Relaxed crystal structures

PbTiO3 (P4mm), relaxed in r2SCAN+U:
{"group": "P4mm", "cell": {"a": 3.849, "c": 4.47}, "sites": [["Pb", "1a", 0, 0, 0], ["Ti", "1b", 0.5, 0.5, 0.4514], ["O", "1b", 0.5, 0.5, 0.842], ["O", "2c", 0.5, 0, 0.3491]]}

CrVO4 (C2/m), relaxed in r2SCAN+U:
{"group": "C2/m", "cell": {"a": 11.474, "b": 3.751, "c": 6.581, "beta": 104.72}, "sites": [["Cr", "4i", 0.1069, 0, 0.1875], ["V", "4i", 0.1878, 0, 0.7458], ["O", "4i", 0.0704, 0, 0.8781], ["O", "4i", 0.1246, 0, 0.4944], ["O", "4i", 0.2792, 0, 0.2018], ["O", "4i", 0.355, 0, 0.7959]]}
